Relaxed crystal structures

CoSb2Te5 (P-3m1), relaxed in r2SCAN+rVV10:
{"group": "P-3m1", "cell": {"a": 3.973, "c": 16.548}, "sites": [["Co", "1a", 0, 0, 0], ["Sb", "2d", "1/3", "2/3", 0.3657], ["Te", "1b", 0, 0, 0.5], ["Te", "2c", 0, 0, 0.2513], ["Te", "2d", "1/3", "2/3", 0.9275]]}

CoSb2Te5 (R-3m), relaxed in r2SCAN+rVV10:
{"group": "R-3m", "cell": {"a": 4.067, "c": 47.272}, "sites": [["Co", "3a", 0, 0, 0], ["Sb", "6c", 0, 0, 0.1225], ["Te", "6c", 0, 0, 0.2487], ["Te", "6c", 0, 0, 0.3579], ["Te", "3b", 0, 0, 0.5]]}

CoSb2Te5 (P-3), relaxed in r2SCAN+rVV10:
{"group": "P-3", "cell": {"a": 7.437, "c": 20.157}, "sites": [["Co", "1a", 0, 0, 0], ["Co", "3e", 0.5, 0, 0], ["Te", "2d", "1/3", "2/3", 0.9377], ["Te", "6g", 0.1659, 0.3321, 0.0671], ["Te", "2d", "1/3", "2/3", 0.7686], ["Te", "2d", "1/3", "2/3", 0.2297], ["Te", "2c", 0, 0, 0.231], ["Sb", "6g", 0.6609, -0.0026, 0.3145], ["Te", "6g", 0.3286, -0.0001, 0.4125], ["Sb", "2d", "1/3", "2/3", 0.5]]}

CoSb2Te5 (P-1), relaxed in r2SCAN+rVV10:
{"group": "P-1", "cell": {"a": 7.435, "b": 7.437, "c": 39.827, "alpha": 91.79, "beta": 91.73, "gamma": 120}, "sites": [["Co", "2i", 0.0202, 0.0256, 0.0704], ["Co", "2i", 0.5285, 0.025, 0.0704], ["Co", "2i", 0.0196, 0.5164, 0.0704], ["Co", "2i", 0.5232, 0.5228, 0.0712], ["Te", "2i", 0.8432, 0.6771, 0.0375], ["Te", "2i", 0.3463, 0.6767, 0.0374], ["Te", "2i", 0.8448, 0.1774, 0.0358], ["Te", "2i", 0.3468, 0.1804, 0.0375], ["Te", "2i", 0.1999, 0.3666, 0.1052], ["Te", "2i", 0.7012, 0.3665, 0.1052], ["Te", "2i", 0.1995, 0.8657, 0.1016], ["Te", "2i", 0.7015, 0.8684, 0.1052], ["Te", "2i", 0.2306, -0.1027, 0.188], ["Te", "2i", -0.1035, 0.2299, 0.1872], ["Te", "2i", 0.5634, 0.5633, 0.1874], ["Sb", "2i", -0.0977, -0.0888, 0.23], ["Sb", "2i", 0.2437, 0.5687, 0.23], ["Sb", "2i", 0.5861, 0.2526, 0.2301], ["Te", "2i", 0.5888, -0.0731, 0.2797], ["Te", "2i", -0.0684, 0.5988, 0.2797], ["Te", "2i", 0.2606, 0.2563, 0.2797], ["Sb", "2i", -0.0586, 0.2753, 0.3243], ["Sb", "2i", 0.6082, 0.6087, 0.324], ["Te", "2i", -0.0378, -0.0433, 0.3683], ["Te", "2i", 0.2891, 0.6292, 0.3683], ["Te", "2i", 0.6165, 0.2838, 0.3683], ["Sb", "2i", 0.6445, -0.0271, 0.4178], ["Sb", "2i", -0.0334, 0.634, 0.4178], ["Sb", "2i", 0.3055, 0.3119, 0.4178], ["Te", "2i", 0.3193, -0.0133, 0.4598], ["Te", "2i", -0.0142, 0.32, 0.4603], ["Te", "2i", 0.6529, 0.654, 0.4603]]}

CoSb2Te5 (C2/m), relaxed in r2SCAN+rVV10:
{"group": "C2/m", "cell": {"a": 12.126, "b": 4.009, "c": 10.539, "beta": 114.86}, "sites": [["Co", "2a", 0, 0, 0], ["Te", "4i", 0.4201, 0, 0.0944], ["Te", "4i", 0.198, 0, 0.222], ["Sb", "4i", 0.6142, 0, 0.3704], ["Te", "2c", 0, 0, 0.5]]}

CoSb2Te5 (P3), relaxed in r2SCAN+rVV10:
{"group": "P3", "cell": {"a": 7.469, "c": 48.684}, "sites": [["Co", "1a", 0, 0, 0], ["Sb", "1b", "1/3", "2/3", 0.0269], ["Te", "3d", 0.8328, 0.6593, 0.0279], ["Co", "1a", 0, 0, 0.0558], ["Co", "3d", 0.4968, 0.0037, 0.0549], ["Te", "1c", "2/3", "1/3", 0.0844], ["Te", "3d", 0.1773, 0.3403, 0.0812], ["Co", "1a", 0, 0, 0.1116], ["Te", "3d", 0.3118, 0.0082, 0.1453], ["Te", "3d", 0.6689, 0.0003, 0.1834], ["Te", "1a", 0, 0, 0.221], ["Te", "1b", "1/3", "2/3", 0.2203], ["Te", "1c", "2/3", "1/3", 0.219], ["Te", "3d", 0.333, 0.0002, 0.2748], ["Sb", "3d", 0.6673, 0.0004, 0.3098], ["Te", "1a", 0, 0, 0.3501], ["Te", "1b", "1/3", "2/3", 0.3501], ["Te", "1c", "2/3", "1/3", 0.35], ["Sb", "3d", 0.3331, -0.0003, 0.3906], ["Te", "3d", 0.6664, 0, 0.4252], ["Te", "1a", 0, 0, 0.4852], ["Te", "1b", "1/3", "2/3", 0.4852], ["Te", "1c", "2/3", "1/3", 0.4852], ["Sb", "3d", 0.3333, 0, 0.5199], ["Te", "3d", 0.6666, 0, 0.5601], ["Sb", "1a", 0, 0, 0.6007], ["Sb", "1b", "1/3", "2/3", 0.6007], ["Sb", "1c", "2/3", "1/3", 0.6007], ["Te", "3d", 0.3333, 0, 0.6353], ["Te", "3d", 0.6667, 0.0001, 0.6955], ["Sb", "1a", 0, 0, 0.7302], ["Sb", "1b", "1/3", "2/3", 0.7302], ["Sb", "1c", "2/3", "1/3", 0.7302], ["Te", "3d", 0.333, -0.0004, 0.7705], ["Sb", "3d", 0.6685, 0.0019, 0.8111], ["Te", "1a", 0, 0, 0.8459], ["Te", "1b", "1/3", "2/3", 0.8451], ["Te", "1c", "2/3", "1/3", 0.8461], ["Te", "1b", "1/3", "2/3", 0.9172], ["Te", "3d", 0.8319, 0.6645, 0.9164], ["Co", "1a", 0, 0, 0.9441], ["Co", "3d", 0.5034, 0.0061, 0.9444], ["Sb", "1c", "2/3", "1/3", 0.9725], ["Te", "3d", 0.1688, 0.3387, 0.9707]]}

CoSb2Te5 (P3), relaxed in r2SCAN+rVV10:
{"group": "P3", "cell": {"a": 7.424, "c": 40.02}, "sites": [["Te", "1b", "1/3", "2/3", 0.036], ["Te", "3d", 0.8343, 0.669, 0.0378], ["Co", "1a", 0, 0, 0.0715], ["Co", "3d", 0.4972, -0.0062, 0.0705], ["Te", "1c", "2/3", "1/3", 0.1015], ["Te", "3d", 0.1671, 0.3347, 0.1053], ["Te", "1a", 0, 0, 0.1868], ["Te", "1b", "1/3", "2/3", 0.1876], ["Te", "1c", "2/3", "1/3", 0.188], ["Sb", "3d", 0.3248, -0.003, 0.2294], ["Te", "3d", 0.6613, 0, 0.2788], ["Sb", "1a", 0, 0, 0.3112], ["Te", "3d", 0.3384, 0.0001, 0.3673], ["Sb", "3d", 0.6709, 0.0001, 0.41], ["Te", "1a", 0, 0, 0.4591], ["Te", "1b", "1/3", "2/3", 0.4592], ["Te", "1c", "2/3", "1/3", 0.4592], ["Sb", "3d", 0.335, -0.0001, 0.509], ["Te", "3d", 0.6662, 0, 0.5513], ["Te", "3d", 0.3334, 0.0001, 0.6279], ["Sb", "1a", 0, 0, 0.6705], ["Sb", "1b", "1/3", "2/3", 0.6703], ["Sb", "1c", "2/3", "1/3", 0.6704], ["Te", "3d", 0.6667, -0.0004, 0.7196], ["Sb", "3d", 0.3334, 0.0019, 0.7694], ["Te", "1a", 0, 0, 0.812], ["Te", "1b", "1/3", "2/3", 0.8113], ["Te", "1c", "2/3", "1/3", 0.8122], ["Te", "1b", "1/3", "2/3", 0.8988], ["Te", "3d", 0.8328, 0.6656, 0.8956], ["Co", "1a", 0, 0, 0.9297], ["Co", "3d", 0.5027, 0.0052, 0.9305], ["Te", "1c", "2/3", "1/3", 0.9649], ["Te", "3d", 0.1655, 0.3312, 0.9632]]}

CoSb2Te5 (P1), relaxed in r2SCAN+rVV10:
{"group": "P1", "cell": {"a": 7.413, "b": 7.415, "c": 40.014, "alpha": 89.22, "beta": 91.81, "gamma": 119.96}, "sites": [["Co", "1a", 0.0117, 0, 0.069], ["Co", "1a", 0.5137, 0.0057, 0.0709], ["Co", "1a", 0.0062, 0.4968, 0.0707], ["Co", "1a", 0.5164, 0.4985, 0.0707], ["Co", "1a", 0.9879, 0.0027, 0.9302], ["Co", "1a", 0.4859, -0.0021, 0.9292], ["Co", "1a", 0.9893, 0.496, 0.9298], ["Co", "1a", 0.4795, 0.4955, 0.9298], ["Te", "1a", 0.34, 0.6672, 0.0381], ["Te", "1a", 0.8394, 0.6649, 0.0363], ["Te", "1a", 0.8369, 0.1666, 0.0366], ["Te", "1a", 0.3418, 0.1683, 0.0365], ["Te", "1a", 0.6854, 0.3342, 0.1067], ["Te", "1a", 0.1849, 0.3304, 0.1039], ["Te", "1a", 0.1807, 0.8339, 0.104], ["Te", "1a", 0.6886, 0.8376, 0.104], ["Te", "1a", 0.6575, 0.3305, 0.9626], ["Te", "1a", 0.1582, 0.3319, 0.9643], ["Te", "1a", 0.1605, 0.8321, 0.9629], ["Te", "1a", 0.6563, 0.8318, 0.963], ["Te", "1a", 0.3128, 0.6644, 0.8948], ["Te", "1a", 0.8129, 0.6643, 0.8983], ["Te", "1a", 0.8144, 0.1645, 0.895], ["Te", "1a", 0.3114, 0.1641, 0.8951], ["Sb", "1a", 0.0299, 0.0031, 0.1712], ["Te", "1a", 0.3769, 0.0062, 0.2042], ["Te", "1a", 0.0324, 0.3417, 0.2041], ["Te", "1a", 0.6974, 0.6624, 0.2042], ["Sb", "1a", 0.7175, 0.0041, 0.2532], ["Sb", "1a", 0.0448, 0.6777, 0.2532], ["Sb", "1a", 0.3716, 0.3317, 0.2532], ["Te", "1a", 0.0524, 0.0053, 0.2959], ["Te", "1a", 0.3855, 0.6717, 0.2954], ["Te", "1a", 0.7185, 0.3383, 0.2948], ["Te", "1a", 0.3987, 0.0058, 0.369], ["Te", "1a", 0.0648, 0.3396, 0.369], ["Te", "1a", 0.7309, 0.6718, 0.369], ["Sb", "1a", 0.7394, 0.0066, 0.4114], ["Sb", "1a", 0.0723, 0.6734, 0.4114], ["Sb", "1a", 0.4055, 0.3395, 0.4115], ["Te", "1a", 0.0814, 0.0073, 0.4612], ["Te", "1a", 0.4148, 0.674, 0.4613], ["Te", "1a", 0.7481, 0.3406, 0.4612], ["Sb", "1a", 0.4237, 0.0081, 0.5105], ["Sb", "1a", 0.0904, 0.3416, 0.5105], ["Sb", "1a", 0.7568, 0.6747, 0.5105], ["Te", "1a", 0.7644, 0.0088, 0.5531], ["Te", "1a", 0.098, 0.6753, 0.5531], ["Te", "1a", 0.4317, 0.3425, 0.5531], ["Te", "1a", 0.1111, 0.0098, 0.627], ["Te", "1a", 0.4442, 0.676, 0.627], ["Te", "1a", 0.7779, 0.3428, 0.627], ["Sb", "1a", 0.4521, 0.0102, 0.6696], ["Sb", "1a", 0.1188, 0.3436, 0.6695], ["Sb", "1a", 0.7853, 0.6769, 0.6694], ["Te", "1a", 0.7936, 0.0108, 0.7191], ["Te", "1a", 0.1278, 0.6778, 0.7191], ["Te", "1a", 0.4617, 0.3446, 0.7191], ["Sb", "1a", 0.1385, 0.0138, 0.7686], ["Sb", "1a", 0.468, 0.6784, 0.7687], ["Sb", "1a", 0.8035, 0.3432, 0.7688], ["Te", "1a", 0.4769, 0.0123, 0.8114], ["Te", "1a", 0.1442, 0.3451, 0.8115], ["Te", "1a", 0.8118, 0.6802, 0.8109]]}

CoSb2Te5 (C2/m), relaxed in r2SCAN+rVV10:
{"group": "C2/m", "cell": {"a": 14.599, "b": 4.056, "c": 31.947, "beta": 98.02}, "sites": [["Co", "4i", 0.0207, 0, 0.3783], ["Co", "4i", 0.3271, 0, 0.5383], ["Sb", "4i", 0.1747, 0, 0.9516], ["Sb", "4i", 0.296, 0, 0.8103], ["Sb", "4i", 0.3573, 0, 0.2912], ["Sb", "4i", 0.4679, 0, 0.1518], ["Te", "4i", 0.0259, 0, 0.0954], ["Te", "4i", 0.101, 0, 0.7786], ["Te", "4i", 0.155, 0, 0.51], ["Te", "4i", 0.1483, 0, 0.2463], ["Te", "4i", 0.1572, 0, 0.6444], ["Te", "4i", 0.1858, 0, 0.4138], ["Te", "4i", 0.2758, 0, 0.117], ["Te", "4i", 0.3743, 0, 0.9878], ["Te", "4i", 0.4502, 0, 0.67], ["Te", "4i", 0.4942, 0, 0.5727]]}
